Relaxed surfaces of NiTiCu2O4 (P2/c)

Miller indices refer to the conventional cell with roughly a = 6.0 Å, b = 6.0 Å, c = 5.2 Å, beta = 106.9°. A slab's termination, or an adsorbate's site, needn't be the most stable one. Unless it was free, the lattice is the bulk crystal's, which may come from another functional.

A (001) slab with H2O added as an adsorbate (16 Cu, 2 H, 8 Ni, 33 O and 8 Ti atoms), relaxed in r2SCAN+U with the first 18 atoms held:
67
Lattice="8.509 0 0 -0.0206 8.5089 0 0 0 23.2557" pbc="T T F"
O 7.416 2.272 6.181
O 3.152 6.527 6.182
O 1.2 0.177 6.254
O 5.444 4.431 6.252
Ni 7.764 0.383 6.708
Cu 2.472 1.371 6.742
Ni 3.499 4.638 6.71
Cu 6.715 5.626 6.742
Ti 5.742 2.722 6.836
Cu 0.127 3.516 6.791
Ti 1.478 6.976 6.836
Cu 4.372 7.772 6.79
O 3.761 2.622 7.019
O 8.006 6.876 7.018
O 5.684 0.541 7.181
O 1.42 4.793 7.181
O 5.97 2.725 8.692
O 1.704 6.98 8.692
O 7.942 0.653 8.699
O 3.682 4.905 8.7
Ti 6.034 0.607 9.072
Ni 3.961 2.92 9.12
Ti 1.782 4.865 9.07
Ni 8.199 7.18 9.111
Cu 0.716 1.854 9.161
Cu 7.205 3.987 9.195
Cu 4.961 6.107 9.167
Cu 2.94 8.238 9.197
O 1.979 3.084 9.62
O 6.221 7.337 9.625
O 4.212 0.957 9.717
O 8.46 5.217 9.717
O 6.38 1.14 11.039
O 2.13 5.408 11.04
O 4.35 3.259 11.135
O 0.077 7.532 11.127
Cu 1.363 0.249 11.585
Cu 7.637 2.368 11.551
Ni 2.376 3.437 11.633
Cu 5.609 4.497 11.586
Cu 3.378 6.645 11.594
Ni 6.597 7.683 11.647
Ti 4.555 1.466 11.703
Ti 0.293 5.757 11.668
O 6.897 5.694 12.048
O 2.639 1.454 12.05
O 0.36 3.63 12.057
O 4.605 7.911 12.142
O 4.893 1.623 13.577
O 0.648 5.811 13.566
O 2.561 3.738 13.732
O 6.849 7.987 13.695
Ti 0.587 3.648 13.907
Cu 8.152 0.73 13.985
Ni 2.817 1.726 14.03
Cu 6.188 2.891 13.962
Cu 3.863 4.973 13.997
Ni 7.087 5.98 14.031
Cu 1.922 7.105 13.956
Ti 4.863 7.91 14.048
O 0.882 1.941 14.522
O 5.133 6.167 14.487
O 7.429 4.097 14.591
O 3.13 8.347 14.587
H 6.179 0.878 15.884
O 5.517 0.185 16.03
H 4.757 0.609 16.445

A (001) slab with H2O added as an adsorbate (16 Cu, 2 H, 8 Ni, 33 O and 8 Ti atoms), relaxed in r2SCAN+U with the first 18 atoms held:
67
Lattice="8.509 0 0 -0.0206 8.5089 0 0 0 23.2557" pbc="T T F"
O 7.416 2.272 6.181
O 3.152 6.527 6.182
O 1.2 0.177 6.254
O 5.444 4.431 6.252
Ni 7.764 0.383 6.708
Cu 2.472 1.371 6.742
Ni 3.499 4.638 6.71
Cu 6.715 5.626 6.742
Ti 5.742 2.722 6.836
Cu 0.127 3.516 6.791
Ti 1.478 6.976 6.836
Cu 4.372 7.772 6.79
O 3.761 2.622 7.019
O 8.006 6.876 7.018
O 5.684 0.541 7.181
O 1.42 4.793 7.181
O 5.97 2.725 8.692
O 1.704 6.98 8.692
O 7.941 0.654 8.698
O 3.678 4.906 8.7
Ti 6.034 0.609 9.073
Ni 3.959 2.924 9.116
Ti 1.773 4.855 9.069
Ni 8.205 7.183 9.111
Cu 0.715 1.854 9.162
Cu 7.202 3.992 9.193
Cu 4.963 6.105 9.162
Cu 2.937 8.244 9.196
O 1.982 3.077 9.626
O 6.226 7.336 9.619
O 4.207 0.965 9.723
O 8.456 5.223 9.713
O 6.38 1.135 11.038
O 2.119 5.388 11.034
O 4.349 3.273 11.138
O 0.095 7.537 11.133
Cu 1.377 0.252 11.624
Cu 7.633 2.363 11.558
Ni 2.371 3.428 11.649
Cu 5.617 4.503 11.587
Cu 3.371 6.615 11.561
Ni 6.621 7.687 11.635
Ti 4.546 1.495 11.695
Ti 0.295 5.756 11.675
O 6.901 5.704 12.046
O 2.659 1.45 12.105
O 0.358 3.628 12.051
O 4.604 7.879 12.057
O 4.943 1.54 13.575
O 0.647 5.818 13.565
O 2.561 3.766 13.726
O 6.832 7.983 13.728
Ti 0.592 3.637 13.902
Ti 4.854 7.884 13.904
Cu 8.128 0.743 14.011
Cu 6.224 2.827 13.972
Cu 3.861 5.005 14.007
Ni 7.09 5.969 14.037
Cu 1.962 7.07 13.967
Ni 2.876 1.757 14.131
O 0.876 1.942 14.537
O 5.154 6.177 14.503
O 7.433 4.087 14.576
O 3.188 8.292 14.617
O 3.155 1.909 16.244
H 3.182 0.937 16.271
H 2.263 2.126 16.542

A (001) slab with H2O added as an adsorbate (16 Cu, 2 H, 8 Ni, 33 O and 8 Ti atoms), relaxed in r2SCAN+U with the first 18 atoms held:
67
Lattice="8.509 0 0 -0.0206 8.5089 0 0 0 23.2557" pbc="T T F"
O 7.416 2.272 6.181
O 3.152 6.527 6.182
O 1.2 0.177 6.254
O 5.444 4.431 6.252
Ni 7.764 0.383 6.708
Cu 2.472 1.371 6.742
Ni 3.499 4.638 6.71
Cu 6.715 5.626 6.742
Ti 5.742 2.722 6.836
Cu 0.127 3.516 6.791
Ti 1.478 6.976 6.836
Cu 4.372 7.772 6.79
O 3.761 2.622 7.019
O 8.006 6.876 7.018
O 5.684 0.541 7.181
O 1.42 4.793 7.181
O 5.97 2.725 8.692
O 1.704 6.98 8.692
O 7.944 0.656 8.698
O 3.689 4.902 8.7
Ti 6.036 0.618 9.073
Ni 3.965 2.915 9.134
Ti 1.799 4.871 9.07
Ni 8.198 7.184 9.103
Cu 0.717 1.858 9.165
Cu 7.205 3.987 9.191
Cu 4.966 6.105 9.159
Cu 2.937 8.237 9.197
O 1.979 3.091 9.622
O 6.217 7.341 9.614
O 4.209 0.947 9.723
O 8.463 5.215 9.709
O 6.377 1.141 11.041
O 2.141 5.436 11.042
O 4.348 3.229 11.145
O 0.069 7.533 11.116
Cu 1.335 0.263 11.612
Cu 7.643 2.361 11.555
Ni 2.388 3.454 11.631
Cu 5.597 4.478 11.589
Ti 0.282 5.754 11.63
Ni 6.573 7.674 11.622
Ti 4.535 1.399 11.717
Cu 3.387 6.674 11.655
O 6.882 5.688 12.029
O 2.618 1.466 12.081
O 0.366 3.629 12.051
O 4.599 7.955 12.23
O 0.615 5.798 13.543
O 4.889 1.648 13.597
O 6.966 7.998 13.624
O 2.58 3.812 13.719
Ti 0.594 3.681 13.899
Cu 1.838 7.118 13.894
Cu 8.256 0.758 13.962
Ni 2.851 1.831 14.036
Cu 6.183 2.914 13.978
Cu 3.883 5.054 13.982
Ni 7.082 5.965 14.007
Ti 5.163 8.068 14.228
O 5.134 6.269 14.481
O 0.937 1.994 14.554
O 7.432 4.104 14.591
O 3.033 8.372 14.615
H 2.998 8.334 15.58
O 5.41 0.184 15.964
H 5.638 1.099 16.154

A (001) slab with NH3 added as an adsorbate (16 Cu, 3 H, 1 N, 8 Ni, 32 O and 8 Ti atoms, net moment 2 μB), relaxed in r2SCAN+U with the first 18 atoms held:
68
Lattice="8.509 0 0 -0.0206 8.5089 0 0 0 23.2557" pbc="T T F"
O 7.416 2.272 6.181
O 3.152 6.527 6.182
O 1.2 0.177 6.254
O 5.444 4.431 6.252
Ni 7.764 0.383 6.708
Cu 2.472 1.371 6.742
Ni 3.499 4.638 6.71
Cu 6.715 5.626 6.742
Ti 5.742 2.722 6.836
Cu 0.127 3.516 6.791
Ti 1.478 6.976 6.836
Cu 4.372 7.772 6.79
O 3.761 2.622 7.019
O 8.006 6.876 7.018
O 5.684 0.541 7.181
O 1.42 4.793 7.181
O 5.97 2.725 8.692
O 1.704 6.98 8.692
O 7.938 0.647 8.701
O 3.678 4.907 8.694
Ti 6.033 0.591 9.072
Ni 3.971 2.93 9.116
Ti 1.768 4.859 9.068
Ni 8.2 7.176 9.122
Cu 0.72 1.844 9.155
Cu 7.201 3.991 9.199
Cu 4.958 6.106 9.17
Cu 2.94 8.245 9.196
O 1.989 3.074 9.605
O 6.223 7.325 9.648
O 4.216 0.967 9.721
O 8.448 5.222 9.731
O 6.38 1.116 11.046
O 2.145 5.396 10.994
O 4.384 3.291 11.143
O 0.07 7.53 11.148
Cu 7.636 2.352 11.531
Cu 3.389 6.623 11.544
Cu 1.365 0.254 11.576
Ni 2.391 3.435 11.606
Ti 4.562 1.504 11.695
Cu 5.632 4.523 11.692
Ti 0.33 5.757 11.702
Ni 6.597 7.671 11.678
O 2.653 1.452 12.035
O 0.361 3.622 12.001
O 4.593 7.886 12.1
O 6.91 5.727 12.224
O 0.91 5.729 13.465
O 4.926 1.599 13.574
O 2.577 3.687 13.701
Ti 0.6 3.657 13.841
O 6.763 7.929 13.794
Cu 6.197 2.924 13.913
Cu 1.999 7.125 13.938
Cu 8.063 0.718 14.016
Ni 2.801 1.747 14.028
Ti 4.751 7.904 13.977
Cu 3.737 5.024 14.098
Ni 7.082 6.039 14.12
O 0.811 1.95 14.478
O 7.432 4.191 14.486
O 3.082 8.449 14.618
O 4.772 6.323 14.773
N 7.346 6.383 16.001
H 7.956 7.178 16.174
H 7.731 5.552 16.438
H 6.43 6.563 16.406

A (001) slab with NH3 added as an adsorbate (16 Cu, 3 H, 1 N, 8 Ni, 32 O and 8 Ti atoms), relaxed in r2SCAN+U with the first 18 atoms held:
68
Lattice="8.509 0 0 -0.0206 8.5089 0 0 0 23.2557" pbc="T T F"
O 7.416 2.272 6.181
O 3.152 6.527 6.182
O 1.2 0.177 6.254
O 5.444 4.431 6.252
Ni 7.764 0.383 6.708
Cu 2.472 1.371 6.742
Ni 3.499 4.638 6.71
Cu 6.715 5.626 6.742
Ti 5.742 2.722 6.836
Cu 0.127 3.516 6.791
Ti 1.478 6.976 6.836
Cu 4.372 7.772 6.79
O 3.761 2.622 7.019
O 8.006 6.876 7.018
O 5.684 0.541 7.181
O 1.42 4.793 7.181
O 5.97 2.725 8.692
O 1.704 6.98 8.692
O 7.947 0.65 8.699
O 3.677 4.907 8.699
Ti 6.049 0.61 9.068
Ni 3.955 2.926 9.11
Ti 1.768 4.862 9.072
Ni 8.206 7.173 9.122
Cu 0.717 1.852 9.166
Cu 7.203 3.985 9.196
Cu 4.96 6.108 9.163
Cu 2.94 8.243 9.191
O 1.976 3.083 9.623
O 6.224 7.339 9.62
O 4.217 0.963 9.715
O 8.455 5.21 9.718
O 6.396 1.154 11.041
O 2.114 5.395 11.039
O 4.341 3.276 11.126
O 0.083 7.506 11.138
Cu 3.374 6.62 11.549
Cu 1.364 0.233 11.583
Cu 7.644 2.394 11.595
Ni 2.35 3.427 11.646
Cu 5.601 4.508 11.588
Ni 6.623 7.693 11.634
Ti 4.557 1.501 11.661
Ti 0.288 5.708 11.709
O 2.649 1.433 12.039
O 0.362 3.661 12.144
O 6.88 5.712 12.053
O 4.607 7.881 12.055
O 4.902 1.551 13.561
O 0.626 5.876 13.586
O 2.607 3.72 13.686
O 6.804 8.001 13.745
Cu 6.168 2.851 13.942
Ti 4.831 7.901 13.903
Cu 8.127 0.73 14.023
Ni 2.837 1.719 14.017
Cu 3.891 4.974 13.976
Ni 7.058 5.984 14.031
Cu 1.92 7.151 13.958
Ti 0.613 3.666 14.071
O 0.89 1.923 14.532
O 5.121 6.194 14.519
O 7.374 4.088 14.565
O 3.163 8.35 14.596
H 1.618 5.381 15.991
N 1.23 4.447 16.1
H 1.935 3.87 16.544
H 0.423 4.5 16.711

A (001) slab with NH3 added as an adsorbate (16 Cu, 3 H, 1 N, 8 Ni, 32 O and 8 Ti atoms), relaxed in r2SCAN+U with the first 18 atoms held:
68
Lattice="8.509 0 0 -0.0206 8.5089 0 0 0 23.2557" pbc="T T F"
O 7.416 2.272 6.181
O 3.152 6.527 6.182
O 1.2 0.177 6.254
O 5.444 4.431 6.252
Ni 7.764 0.383 6.708
Cu 2.472 1.371 6.742
Ni 3.499 4.638 6.71
Cu 6.715 5.626 6.742
Ti 5.742 2.722 6.836
Cu 0.127 3.516 6.791
Ti 1.478 6.976 6.836
Cu 4.372 7.772 6.79
O 3.761 2.622 7.019
O 8.006 6.876 7.018
O 5.684 0.541 7.181
O 1.42 4.793 7.181
O 5.97 2.725 8.692
O 1.704 6.98 8.692
O 7.943 0.651 8.699
O 3.676 4.909 8.699
Ti 6.038 0.599 9.069
Ni 3.963 2.93 9.112
Ti 1.769 4.862 9.075
Ni 8.204 7.178 9.116
Cu 0.719 1.852 9.158
Cu 7.202 3.989 9.194
Cu 4.959 6.109 9.162
Cu 2.939 8.246 9.191
O 1.984 3.081 9.618
O 6.227 7.33 9.627
O 4.213 0.968 9.711
O 8.449 5.22 9.723
O 6.384 1.131 11.033
O 2.114 5.39 11.035
O 4.363 3.285 11.133
O 0.084 7.526 11.139
Cu 3.37 6.618 11.55
Cu 1.372 0.247 11.585
Cu 7.64 2.357 11.555
Ni 2.38 3.436 11.635
Cu 5.624 4.506 11.641
Ti 4.56 1.503 11.673
Ti 0.271 5.746 11.698
Ni 6.616 7.678 11.65
O 2.656 1.449 12.043
O 0.365 3.622 12.049
O 4.602 7.882 12.048
O 6.905 5.703 12.129
O 4.91 1.571 13.562
O 0.7 5.792 13.57
O 2.594 3.727 13.729
O 6.804 8.041 13.717
Ti 0.606 3.628 13.898
Ti 4.845 7.89 13.899
Cu 8.122 0.774 13.987
Ni 2.85 1.716 14.034
Cu 6.223 2.831 13.954
Cu 3.874 4.992 14.011
Cu 1.986 7.075 13.954
Ni 7.142 6.022 14.187
O 0.916 1.922 14.517
O 5.122 6.202 14.537
O 7.461 4.04 14.595
O 3.174 8.342 14.584
N 7.592 6.473 16.169
H 8.26 7.227 16.282
H 7.958 5.644 16.621
H 6.737 6.73 16.648

A (001) slab (16 Cu, 8 Ni, 32 O and 8 Ti atoms), relaxed in r2SCAN+U with the first 18 atoms held:
64
Lattice="8.509 0 0 -0.0206 8.5089 0 0 0 23.2557" pbc="T T F"
O 7.416 2.272 6.181
O 3.152 6.527 6.182
O 1.2 0.177 6.254
O 5.444 4.431 6.252
Ni 7.764 0.383 6.708
Cu 2.472 1.371 6.742
Ni 3.499 4.638 6.71
Cu 6.715 5.626 6.742
Ti 5.742 2.722 6.836
Cu 0.127 3.516 6.791
Ti 1.478 6.976 6.836
Cu 4.372 7.772 6.79
O 3.761 2.622 7.019
O 8.006 6.876 7.018
O 5.684 0.541 7.181
O 1.42 4.793 7.181
O 5.97 2.725 8.692
O 1.704 6.98 8.692
O 7.942 0.652 8.699
O 3.677 4.906 8.7
Ti 6.036 0.604 9.07
Ni 3.96 2.924 9.115
Ti 1.771 4.858 9.07
Ni 8.204 7.179 9.114
Cu 0.717 1.85 9.163
Cu 7.202 3.989 9.196
Cu 4.962 6.105 9.164
Cu 2.938 8.244 9.196
O 1.981 3.079 9.622
O 6.225 7.335 9.623
O 4.212 0.964 9.718
O 8.457 5.218 9.718
O 6.384 1.136 11.039
O 2.119 5.39 11.039
O 4.35 3.274 11.134
O 0.085 7.529 11.134
Cu 1.369 0.249 11.594
Cu 7.637 2.365 11.562
Ni 2.371 3.429 11.642
Cu 5.613 4.505 11.592
Cu 3.373 6.618 11.563
Ni 6.615 7.684 11.643
Ti 4.56 1.496 11.686
Ti 0.296 5.751 11.687
O 2.655 1.447 12.056
O 0.361 3.63 12.065
O 6.899 5.702 12.055
O 4.605 7.884 12.065
O 4.911 1.56 13.575
O 0.647 5.814 13.576
O 2.571 3.731 13.738
O 6.815 7.986 13.739
Ti 0.589 3.632 13.921
Ti 4.833 7.886 13.921
Cu 8.128 0.725 14.013
Ni 2.834 1.716 14.046
Cu 6.2 2.839 13.97
Cu 3.863 4.978 14.013
Ni 7.079 5.97 14.046
Cu 1.935 7.094 13.972
O 0.888 1.921 14.5
O 5.133 6.175 14.499
O 7.424 4.08 14.574
O 3.16 8.335 14.576
